Relaxed structures: amorphous Fe65Co18Hf17

A learned potential made each cell by melting and quenching, and DFT then relaxed it at 0 K.

A cell of the glass, with its volume free (18 Co, 65 Fe and 17 Hf atoms), relaxed in r2SCAN:
100
Lattice="11.0052 0 0 0 11.0052 0 0 0 11.0052" pbc="T T T"
Hf 9.309 3.411 0.084
Co 3.444 6.334 0.105
Fe 2.123 8.168 0.132
Fe 6.799 3.842 0.266
Co 4.54 4.055 0.418
Co 0.66 10.033 0.831
Co 5.394 1.786 0.926
Fe 2.4 4.093 0.887
Fe 9.045 9.363 0.897
Fe 5.833 6.166 1.105
Fe 10.734 7.746 1.153
Hf 3.597 10.582 1.212
Co 6.7 8.383 1.263
Fe 1.315 1.61 1.378
Fe 6.726 10.761 1.368
Fe 0.297 3.734 1.752
Co 9.891 5.607 1.875
Fe 4.294 8.129 1.873
Hf 9.707 0.796 1.964
Co 1.352 6.056 1.966
Co 7.483 2.298 2.09
Fe 7.698 4.979 2.272
Fe 3.38 1.903 2.45
Fe 3.624 5.958 2.461
Fe 1.949 8.386 2.545
Fe 8.538 7.567 2.61
Hf 5.291 3.853 2.865
Fe 10.53 9.324 2.991
Fe 1.457 10.771 3.033
Fe 9.367 3.405 3.084
Fe 2.4 4.03 3.275
Fe 5.84 9.3 3.281
Fe 8.205 9.943 3.296
Co 5.824 6.695 3.377
Co 10.83 7.103 3.561
Hf 5.91 0.945 3.856
Fe 0.112 4.812 3.919
Hf 0.64 2.044 4.047
Fe 3.561 10.328 4.17
Fe 1.978 6.355 4.31
Fe 3.922 7.843 4.349
Co 8.78 1.36 4.389
Fe 7.438 3.331 4.405
Fe 8.808 5.753 4.416
Co 3.292 2.247 4.775
Fe 7.196 7.917 4.8
Fe 1.321 8.731 4.804
Fe 4.08 5.188 4.961
Co 6.49 5.388 5.118
Fe 9.569 8.289 5.142
Fe 10.439 10.66 5.056
Fe 1.714 4.226 5.599
Fe 5.437 9.723 5.615
Fe 7.823 10.489 5.583
Fe 5.333 3.141 5.694
Fe 1.843 10.905 5.739
Hf 9.819 3.588 6.044
Fe 0.095 6.289 6.062
Fe 7.207 1.746 6.312
Fe 5.305 7.3 6.379
Fe 1.298 2.11 6.568
Fe 3.233 8.846 6.578
Fe 2.819 6.297 6.705
Hf 4.289 0.718 6.804
Fe 7.368 4.024 6.845
Fe 9.506 1.006 6.912
Co 3.456 3.505 6.97
Hf 8.178 6.47 7.06
Fe 0.841 8.75 7.105
Fe 7.084 8.846 7.134
Fe 5.257 5.185 7.455
Hf 9.414 9.389 7.622
Fe 0.561 0.054 7.829
Co 0.894 4.556 7.8
Fe 7.15 0.323 8.164
Co 10.473 6.94 8.247
Fe 5.105 9.457 8.166
Fe 10.82 2.398 8.414
Fe 2.518 1.937 8.541
Fe 8.327 2.498 8.598
Fe 9.691 4.72 8.634
Fe 1.702 7.175 8.676
Fe 4.035 7.273 8.67
Co 6.44 7.281 8.779
Hf 5.554 2.754 8.873
Co 7.421 4.75 9.126
Hf 2.681 9.886 9.073
Hf 3.035 4.633 9.191
Fe 10.963 8.738 9.849
Fe 5.113 0.221 9.923
Hf 9.745 0.398 9.861
Fe 5.449 5.581 9.899
Hf 7.242 9.477 9.937
Fe 1.301 0.701 10.26
Fe 0.955 3.082 10.285
Hf 0.47 5.722 10.542
Fe 4.742 8.581 10.582
Fe 7.409 1.292 10.708
Hf 8.421 6.601 10.708
Fe 3.327 2.021 10.785

A cell of the glass, with its volume free (18 Co, 65 Fe and 17 Hf atoms), relaxed in r2SCAN:
100
Lattice="11.0048 0 0 0 11.0048 0 0 0 11.0048" pbc="T T T"
Hf 9.28 1.217 0.012
Hf 5.935 1.399 0.279
Co 7.418 9.962 0.259
Fe 0.748 1.971 0.553
Co 3.572 2.482 0.636
Co 3.485 5.032 0.606
Fe 9.734 9.317 0.581
Co 3.768 10.668 0.572
Fe 5.474 6.241 0.775
Hf 7.956 7.396 1.096
Co 10.665 7.01 1.241
Fe 7.5 4.96 1.293
Hf 1.694 8.774 1.283
Fe 5.367 8.772 1.272
Hf 10.214 4.406 1.442
Fe 7.768 2.649 1.655
Co 2.056 0.619 1.914
Fe 1.813 6.056 1.903
Fe 10.85 10.843 1.869
Co 8.222 0.397 2.349
Hf 5.118 3.976 2.356
Fe 6.037 10.711 2.465
Fe 4.182 1.355 2.599
Fe 10.155 1.997 2.566
Co 3.95 7.109 2.556
Hf 1.911 3.215 2.682
Fe 3.597 9.94 2.888
Co 6.3 6.728 3.107
Fe 7.981 9.069 3.085
Fe 10.585 8.375 3.193
Fe 6.444 1.814 3.542
Fe 8.008 3.811 3.577
Co 1.275 10.03 3.552
Co 0.651 5.63 3.841
Fe 5.481 8.908 3.916
Fe 3.205 5.252 3.979
Hf 8.935 6.233 4.029
Fe 9.84 10.723 4.021
Co 2.072 7.665 4.097
Fe 10.411 3.708 4.264
Fe 4.057 2.879 4.538
Fe 2.576 0.863 4.61
Co 0.339 1.42 4.575
Co 8.815 1.813 4.599
Fe 6.105 4.931 4.626
Fe 4.92 0.342 4.866
Fe 7.356 10.67 4.876
Fe 3.247 9.393 5.19
Fe 1.708 3.43 5.335
Fe 7.049 7.817 5.296
Fe 9.227 8.862 5.267
Fe 0.094 7.3 5.547
Hf 4.51 6.955 5.618
Fe 6.163 2.76 5.714
Fe 0.885 9.955 5.768
Fe 8.372 3.928 6.021
Fe 2.035 5.751 6.032
Co 10.611 5.059 6.186
Fe 4.134 4.415 6.447
Fe 5.487 9.459 6.39
Fe 10.009 0.269 6.583
Co 10.385 2.702 6.601
Fe 7.885 1.329 6.669
Fe 1.412 1.351 6.815
Fe 8.726 6.924 6.77
Fe 3.749 2.104 6.868
Fe 6.627 5.449 6.867
Fe 7.793 9.723 7.179
Fe 3.29 10.596 7.211
Fe 5.683 0.653 7.29
Hf 1.911 7.955 7.43
Fe 10.285 8.81 7.377
Fe 6.379 7.6 7.731
Hf 1.606 3.947 7.958
Fe 10.751 6.439 8.119
Fe 8.842 4.836 8.193
Co 4.208 8.311 8.175
Fe 0.983 10.427 8.179
Hf 6.32 3.147 8.322
Fe 9.017 2.336 8.47
Hf 4.371 5.835 8.754
Fe 7.494 0.509 9.011
Fe 0.228 1.62 8.964
Fe 9.682 10.554 9.026
Hf 8.482 8.183 9.269
Hf 2.878 1.142 9.433
Fe 3.845 3.481 9.407
Hf 5.425 10 9.366
Fe 10.559 3.829 9.709
Fe 7.091 5.734 9.693
Fe 0.198 8.518 9.707
Fe 2.642 9.399 9.677
Co 5.997 7.758 10.113
Hf 1.364 6.228 10.242
Fe 9.572 5.953 10.32
Fe 8.135 3.62 10.397
Fe 0.737 10.745 10.625
Fe 1.776 3.755 10.693
Fe 5.69 4.036 10.799
Fe 3.726 7.604 10.836

A cell of the glass, with its volume free (18 Co, 65 Fe and 17 Hf atoms), relaxed in r2SCAN:
100
Lattice="11.0143 0 0 0 11.0143 0 0 0 11.0143" pbc="T T T"
Fe 10.201 4.282 0.223
Fe 6.282 1.245 0.275
Fe 4.079 5.101 0.27
Hf 9.791 7.456 0.412
Hf 8.296 10.417 0.428
Hf 1.83 1.36 0.526
Co 10.204 1.26 0.713
Fe 0.023 10.011 0.733
Fe 4.345 2.605 0.927
Fe 7.362 7.096 1.028
Co 1.293 7.992 0.993
Fe 4.271 0.015 1.234
Hf 6.6 4.276 1.229
Fe 3.582 8.564 1.249
Co 6.052 9.231 1.267
Co 2.027 3.775 1.553
Co 8.002 1.935 1.833
Co 2.756 6.278 1.83
Fe 8.986 5.304 1.857
Fe 0.372 5.602 1.941
Hf 5.299 6.84 2.548
Fe 6.804 0.118 2.658
Hf 10.291 3.045 2.691
Fe 4.031 4.354 2.672
Hf 1.909 10.086 2.655
Co 0.831 1.167 2.947
Fe 3.436 1.618 2.886
Fe 7.644 8.674 2.966
Fe 5.854 2.487 3.074
Hf 10.718 7.809 3.269
Hf 9.58 10.846 3.255
Fe 7.977 6.358 3.596
Fe 2.584 7.828 3.636
Fe 7.94 3.769 3.689
Hf 4.756 9.667 3.715
Fe 1.791 5.417 3.934
Co 1.69 3.107 4.036
Fe 5.985 4.902 4.248
Co 10.13 5.36 4.208
Co 8.082 1.564 4.584
Co 5.494 0.896 4.699
Fe 2.428 0.772 4.834
Fe 3.952 6.195 4.754
Fe 7.294 10.084 4.855
Hf 4.046 3.341 5.071
Fe 0.459 9.784 5.113
Fe 10.947 1.527 5.161
Fe 9.059 8.501 5.198
Hf 6.379 7.482 5.482
Fe 9.435 3.43 5.579
Fe 1.211 7.284 5.615
Fe 2.88 9.518 5.595
Fe 7.85 5.159 5.86
Fe 6.53 2.89 5.952
Fe 0.588 4.541 5.988
Fe 9.415 10.917 6.237
Fe 9.909 6.477 6.29
Fe 2.026 2.542 6.469
Co 2.764 5.187 6.496
Fe 5.291 9.597 6.46
Fe 6.926 0.489 6.642
Fe 5.386 5.335 6.812
Fe 1.274 0.167 6.905
Hf 4.187 0.891 6.943
Fe 3.564 7.473 6.889
Fe 10.357 8.855 7.318
Fe 7.734 9.101 7.308
Fe 8.64 2.046 7.362
Co 10.967 2.214 7.476
Fe 1.679 8.904 7.605
Fe 7.686 6.569 7.816
Fe 4.232 3.365 7.935
Fe 1.136 6.524 7.905
Fe 7.205 4.074 8.077
Co 1.658 4.054 8.244
Hf 9.964 4.54 8.234
Fe 5.437 7.844 8.318
Co 3.624 9.822 8.311
Fe 6.335 1.869 8.534
Fe 5.977 10.445 8.628
Fe 2.181 1.515 8.729
Fe 8.185 0.115 8.792
Fe 3.666 5.638 8.788
Co 9.783 6.998 8.838
Hf 10.85 0.215 9.277
Co 9.348 9.201 9.428
Fe 6.026 5.67 9.451
Fe 3.014 7.777 9.671
Fe 0.6 8.42 9.679
Fe 4.255 1.058 9.843
Fe 0.387 2.848 9.889
Fe 7.29 8.182 9.856
Co 5.479 3.459 9.979
Fe 2.95 3.364 10.083
Hf 8.492 2.512 10.179
Fe 8.262 5.484 10.206
Hf 1.315 5.631 10.432
Fe 4.833 9.565 10.371
Fe 2.343 10.027 10.493
Fe 5.112 7.236 10.904

A cell of the glass, with its volume free (18 Co, 65 Fe and 17 Hf atoms), relaxed in r2SCAN:
100
Lattice="11.0068 0 0 0 11.0068 0 0 0 11.0068" pbc="T T T"
Co 6.68 5.597 0.015
Fe 4.839 3.797 0.166
Fe 0.679 3.458 0.331
Fe 9.98 7.907 0.26
Fe 6.077 1.589 0.536
Fe 7.06 10.374 0.587
Fe 7.602 8.006 0.691
Fe 4.585 6.304 0.754
Fe 8.958 5.77 1.013
Hf 2.998 9.998 1.015
Fe 5.282 8.493 1.286
Fe 9.178 9.948 1.429
Hf 3.269 1.955 1.522
Fe 2.864 4.524 1.531
Hf 7.343 3.645 1.673
Hf 0.482 6.008 1.806
Co 0.463 8.986 1.885
Co 5.374 10.959 2.016
Fe 9.986 3.392 2.103
Co 2.779 7.565 2.08
Hf 0.139 0.84 2.268
Fe 8.031 0.935 2.372
Fe 6.946 6.408 2.402
Fe 5.073 4.835 2.605
Fe 9.355 7.633 2.573
Co 1.248 3.525 2.846
Co 4.877 7.105 3.31
Hf 7.143 9.18 3.312
Fe 5.979 1.943 3.376
Fe 8.888 5.234 3.436
Co 4.266 9.413 3.446
Fe 2.517 5.722 3.64
Fe 1.932 10.041 3.612
Fe 3.958 0.667 3.74
Fe 3.761 3.301 3.719
Co 9.91 9.771 3.707
Co 8.528 2.668 3.983
Co 1.986 1.646 4.159
Hf 0.598 7.811 4.303
Fe 6.473 4.072 4.405
Fe 0.078 5.168 4.45
Fe 10.787 2.729 4.574
Fe 8.46 0.347 4.744
Fe 3.057 7.896 4.82
Fe 6.844 6.528 4.939
Fe 9.044 7.247 4.896
Fe 0.336 0.196 5.073
Co 2.107 3.9 5.15
Fe 5.88 10.953 5.219
Fe 5.267 8.417 5.396
Hf 4.414 5.534 5.529
Fe 7.023 2.089 5.88
Fe 4.372 2.307 5.853
Hf 8.648 4.518 6.055
Co 7.379 8.959 6.055
Hf 3.198 10.562 6.065
Fe 2.014 6.154 6.329
Co 1.405 1.965 6.378
Hf 9.79 9.558 6.373
Fe 9.714 1.569 6.482
Fe 0.3 4.178 6.618
Co 10.748 6.653 6.627
Fe 1.523 8.636 6.727
Fe 5.99 4.02 6.881
Fe 7.651 0.151 7.163
Fe 6.161 6.934 7.28
Fe 8.526 7.185 7.324
Fe 3.825 7.88 7.29
Co 2.894 3.706 7.37
Fe 5.16 0.716 7.632
Fe 0.83 10.968 7.618
Fe 5.689 9.428 7.675
Fe 2.842 1.453 8.144
Fe 8.176 2.614 8.18
Fe 9.799 5.241 8.319
Fe 1.409 4.972 8.626
Fe 7.23 5.147 8.593
Fe 9.725 0.297 8.655
Hf 0.006 2.729 8.666
Fe 4.965 2.827 8.671
Fe 2.1 7.186 8.702
Hf 4.341 5.486 8.849
Hf 10.844 8.251 8.76
Fe 2.947 9.878 8.852
Fe 6.851 0.821 9.332
Hf 8.094 9.373 9.293
Fe 6.093 7.516 9.687
Fe 8.579 6.706 9.766
Fe 2.731 3.281 9.979
Co 6.827 3.272 10.007
Fe 5.255 9.95 10.048
Fe 4.147 1.065 10.144
Hf 1.398 0.864 10.323
Co 8.981 4.161 10.333
Co 10.935 5.764 10.309
Fe 3.771 7.98 10.272
Fe 2.362 5.791 10.723
Fe 10.725 10.104 10.732
Hf 9.049 1.5 10.911
Fe 1.401 8.063 10.927
